Relaxed crystal structures

LaBr (R-3m), relaxed in r2SCAN+rVV10:
{"group": "R-3m", "cell": {"a": 4.089, "c": 29.784}, "sites": [["La", "6c", 0, 0, 0.1171], ["Br", "6c", 0, 0, 0.3851]]}

LaBr (P63/mmc), relaxed in r2SCAN+rVV10:
{"group": "P6_3/mmc", "cell": {"a": 3.728, "c": 9.319}, "sites": [["La", "2a", 0, 0, 0], ["Br", "2c", "1/3", "2/3", 0.25]]}

LaYBr2 (P-3m1), relaxed in r2SCAN+rVV10:
{"group": "P-3m1", "cell": {"a": 3.638, "c": 9.167}, "sites": [["La", "1a", 0, 0, 0], ["Y", "1b", 0, 0, 0.5], ["Br", "2d", "1/3", "2/3", 0.2593]]}

LaBr (P-6m2), relaxed in r2SCAN+rVV10:
{"group": "P-6m2", "cell": {"a": 3.774, "c": 4.696}, "sites": [["La", "1a", 0, 0, 0], ["Br", "1d", "1/3", "2/3", 0.5]]}

LaBr (R-3m), relaxed in r2SCAN+rVV10:
{"group": "R-3m", "cell": {"a": 3.735, "c": 14.021}, "sites": [["La", "3a", 0, 0, 0], ["Br", "3b", 0, 0, 0.5]]}

LaAcI2 (P-3m1), relaxed in r2SCAN+rVV10:
{"group": "P-3m1", "cell": {"a": 3.993, "c": 10.088}, "sites": [["La", "1a", 0, 0, 0], ["Ac", "1b", 0, 0, 0.5], ["I", "2d", "1/3", "2/3", 0.24]]}

LaAcBr2 (P-3m1), relaxed in r2SCAN+rVV10:
{"group": "P-3m1", "cell": {"a": 3.809, "c": 9.577}, "sites": [["La", "1a", 0, 0, 0], ["Ac", "1b", 0, 0, 0.5], ["Br", "2d", "1/3", "2/3", 0.2411]]}

La2IBr (P-6m2), relaxed in r2SCAN+rVV10:
{"group": "P-6m2", "cell": {"a": 3.841, "c": 9.524}, "sites": [["La", "2g", 0, 0, 0.2415], ["Br", "1c", "1/3", "2/3", 0], ["I", "1f", "2/3", "1/3", 0.5]]}

LaAcI2 (P-3m1), relaxed in r2SCAN:
{"group": "P-3m1", "cell": {"a": 4.023, "c": 10.175}, "sites": [["La", "1a", 0, 0, 0], ["Ac", "1b", 0, 0, 0.5], ["I", "2d", "1/3", "2/3", 0.2395]]}
